Relaxed surfaces of PdPbO4 (P2/c)

Miller indices refer to the conventional cell with roughly a = 4.8 Å, b = 6.4 Å, c = 5.6 Å, beta = 112.6°. A slab's termination, or an adsorbate's site, needn't be the most stable one. Unless it was free, the lattice is the bulk crystal's, which may come from another functional.

A (100) slab (24 O, 6 Pb and 6 Pd atoms), relaxed in r2SCAN+rVV10:
36
Lattice="5.5788 0 0 0 6.4865 0 0 0 24.6083" pbc="T T F"
O 3.187 0.714 7.237
O 0.543 2.297 7.236
O 3.332 4.189 7.236
O 0.397 5.772 7.237
Pd 1.397 0.77 8.203
Pd 4.187 5.716 8.203
Pb 4.187 2.405 8.279
Pb 1.398 4.082 8.279
O 5.212 0.673 9.17
O 2.423 5.813 9.17
O 2.223 2.256 9.263
O 5.013 4.231 9.263
O 4.303 2.284 11.285
O 1.513 4.203 11.285
O 1.335 0.691 11.352
O 4.125 5.796 11.352
Pd 5.136 0.77 12.304
Pb 2.347 2.4 12.304
Pb 5.136 4.086 12.304
Pd 2.347 5.717 12.304
O 3.358 0.691 13.256
O 0.391 2.284 13.324
O 3.18 4.203 13.324
O 0.569 5.796 13.256
O 2.47 2.256 15.346
O 5.259 4.231 15.346
O 5.06 0.673 15.439
O 2.271 5.813 15.439
Pb 0.506 2.405 16.329
Pb 3.295 4.082 16.329
Pd 3.296 0.77 16.405
Pd 0.506 5.716 16.405
O 1.507 0.714 17.371
O 4.151 2.297 17.373
O 1.361 4.189 17.373
O 4.296 5.772 17.371

A (100) slab (40 O, 10 Pb and 10 Pd atoms), relaxed in r2SCAN+rVV10 with the first 20 atoms held:
60
Lattice="5.5788 0 0 0 6.4865 0 0 0 32.7637" pbc="T T F"
O 3.358 0.692 13.258
O 0.393 2.281 13.321
O 3.182 4.205 13.321
O 0.569 5.794 13.258
O 5.076 0.692 15.428
O 2.463 2.281 15.365
O 5.253 4.205 15.365
O 2.287 5.794 15.428
Pd 3.299 0.77 16.382
Pb 0.509 2.402 16.382
Pb 3.299 4.084 16.382
Pd 0.509 5.717 16.382
O 1.521 0.692 17.336
O 4.31 5.794 17.336
O 4.134 2.281 17.398
O 1.345 4.205 17.398
O 0.626 2.281 19.443
O 3.415 4.205 19.443
O 3.239 0.692 19.506
O 0.45 5.794 19.506
O 3.186 0.715 7.239
O 0.543 2.297 7.238
O 3.332 4.19 7.238
O 0.397 5.772 7.239
Pd 1.397 0.77 8.205
Pd 4.187 5.717 8.205
Pb 4.187 2.404 8.281
Pb 1.398 4.082 8.281
O 5.212 0.674 9.172
O 2.423 5.813 9.172
O 2.223 2.256 9.264
O 5.012 4.231 9.264
O 4.303 2.282 11.284
O 1.513 4.205 11.284
O 1.335 0.691 11.352
O 4.125 5.796 11.352
Pd 5.137 0.77 12.304
Pb 2.347 2.402 12.303
Pb 5.136 4.085 12.303
Pd 2.347 5.717 12.304
Pd 1.46 0.77 20.459
Pb 4.251 2.402 20.46
Pb 1.461 4.085 20.46
Pd 4.25 5.717 20.459
O 5.262 0.691 21.411
O 2.473 5.796 21.411
O 2.294 2.282 21.48
O 5.084 4.205 21.48
O 4.374 2.256 23.5
O 1.585 4.231 23.5
O 1.385 0.674 23.592
O 4.174 5.813 23.592
Pb 2.41 2.404 24.483
Pb 5.199 4.082 24.483
Pd 5.2 0.77 24.558
Pd 2.41 5.717 24.558
O 3.411 0.715 25.524
O 0.475 2.297 25.526
O 3.265 4.19 25.526
O 0.621 5.772 25.524
